Relaxed surfaces of ZnBe26O27 (F-43m)

Miller indices refer to the conventional cell with roughly a = 11.5 Å. A slab's termination, or an adsorbate's site, needn't be the most stable one. Unless it was free, the lattice is the bulk crystal's, which may come from another functional.

A (110) slab (78 Be, 81 O and 3 Zn atoms), relaxed in r2SCAN:
162
Lattice="8.1191 0 0 0 11.4822 0 0 0 25.1056" pbc="T T F"
O 0 10.047 6.818
O 0 2.83 7.202
O 2.729 2.89 7.158
O 5.39 2.89 7.158
O 0 6.626 7.227
O 2.702 6.644 7.215
O 5.417 6.644 7.215
O 2.695 10.402 7.196
O 5.424 10.402 7.196
Be 1.389 9.572 7.269
Be 6.73 9.572 7.269
Be 1.392 2.193 7.351
Be 4.06 2.152 7.351
Be 6.727 2.193 7.351
Be 1.353 5.935 7.399
Be 4.06 5.945 7.36
Be 6.766 5.935 7.399
Be 4.06 9.72 7.39
Zn 0 11.391 8.172
Be 2.732 -0.001 8.425
Be 5.387 -0.001 8.425
O 4.06 0.948 8.438
O 1.492 1.037 8.435
O 6.627 1.037 8.435
Be 0 3.841 8.482
Be 2.716 3.857 8.454
Be 5.403 3.857 8.454
O 1.354 4.776 8.514
O 4.06 4.791 8.464
O 6.765 4.776 8.514
Be 0 7.644 8.49
Be 2.711 7.642 8.497
Be 5.408 7.642 8.497
O 1.361 8.566 8.521
O 4.06 8.58 8.521
O 6.758 8.566 8.521
Be 4.06 1.898 9.847
O 2.701 2.845 9.831
O 5.418 2.845 9.831
Be 4.06 5.718 9.837
O 2.709 10.526 9.847
O 5.41 10.526 9.847
Be 1.366 1.904 9.851
Be 6.753 1.904 9.851
O 0 2.85 9.853
Be 1.353 5.732 9.898
Be 6.766 5.732 9.898
O 0 6.684 9.886
O 2.709 6.681 9.884
O 5.41 6.681 9.884
Be 1.357 9.559 9.876
Be 4.06 9.57 9.88
Be 6.762 9.559 9.876
O 0 10.446 9.915
O 4.06 4.634 11.029
O 1.352 0.942 11.189
O 4.06 0.948 11.192
O 6.767 0.942 11.189
Be 0 3.798 11.205
Be 2.693 3.768 11.167
Be 5.426 3.768 11.167
O 1.355 4.759 11.213
O 6.765 4.759 11.213
Be 0 7.661 11.21
Be 2.674 7.683 11.198
Be 5.445 7.683 11.198
O 1.346 8.626 11.203
O 4.06 8.608 11.211
O 6.773 8.626 11.203
Be 0 11.462 11.193
Be 2.706 11.474 11.191
Be 5.413 11.474 11.191
Be 1.351 1.889 12.553
Be 4.06 1.897 12.553
Be 6.768 1.889 12.553
O 0 2.843 12.553
O 2.705 2.847 12.553
O 5.414 2.847 12.553
Be 1.314 5.741 12.553
Zn 4.06 5.725 12.553
Be 6.805 5.741 12.553
O 0 6.694 12.553
O 2.534 6.81 12.553
O 5.585 6.81 12.553
Be 1.348 9.579 12.553
Be 4.06 9.572 12.553
Be 6.771 9.579 12.553
O 0 10.531 12.553
O 2.707 10.527 12.553
O 5.412 10.527 12.553
O 1.352 0.942 13.917
O 4.06 0.948 13.914
O 6.767 0.942 13.917
Be 0 3.798 13.901
Be 2.693 3.768 13.938
Be 5.426 3.768 13.938
O 1.355 4.759 13.892
O 6.765 4.759 13.892
Be 0 7.661 13.896
Be 2.674 7.683 13.907
Be 5.445 7.683 13.907
O 1.346 8.626 13.903
O 4.06 8.608 13.894
O 6.773 8.626 13.903
Be 0 11.462 13.913
Be 2.706 11.474 13.914
Be 5.413 11.474 13.914
O 4.06 4.634 14.076
Be 1.353 5.732 15.207
Be 6.766 5.732 15.207
O 0 6.684 15.22
O 2.709 6.681 15.222
O 5.41 6.681 15.222
Be 1.357 9.559 15.229
Be 4.06 9.57 15.225
Be 6.762 9.559 15.229
O 0 10.446 15.191
Be 1.366 1.904 15.254
Be 4.06 1.898 15.258
Be 6.753 1.904 15.254
O 2.701 2.845 15.274
O 5.418 2.845 15.274
O 0 2.85 15.253
Be 4.06 5.718 15.268
O 2.709 10.526 15.259
O 5.41 10.526 15.259
Be 0 3.841 16.624
O 1.354 4.776 16.591
O 4.06 4.791 16.641
O 6.765 4.776 16.591
Be 0 7.644 16.616
Be 2.711 7.642 16.609
Be 5.408 7.642 16.609
O 1.361 8.566 16.585
O 4.06 8.58 16.585
O 6.758 8.566 16.585
Be 2.732 -0.001 16.681
Be 5.387 -0.001 16.681
O 4.06 0.948 16.668
O 1.492 1.037 16.67
O 6.627 1.037 16.67
Be 2.716 3.857 16.651
Be 5.403 3.857 16.651
Zn 0 11.391 16.933
Be 1.353 5.935 17.706
Be 4.06 5.945 17.746
Be 6.766 5.935 17.706
Be 4.06 9.72 17.716
Be 1.392 2.193 17.755
Be 4.06 2.152 17.754
Be 6.727 2.193 17.755
Be 1.389 9.572 17.837
Be 6.73 9.572 17.837
O 0 2.83 17.904
O 2.729 2.89 17.947
O 5.39 2.89 17.947
O 0 6.626 17.879
O 2.702 6.644 17.891
O 5.417 6.644 17.891
O 2.695 10.402 17.91
O 5.424 10.402 17.91
O 0 10.047 18.288
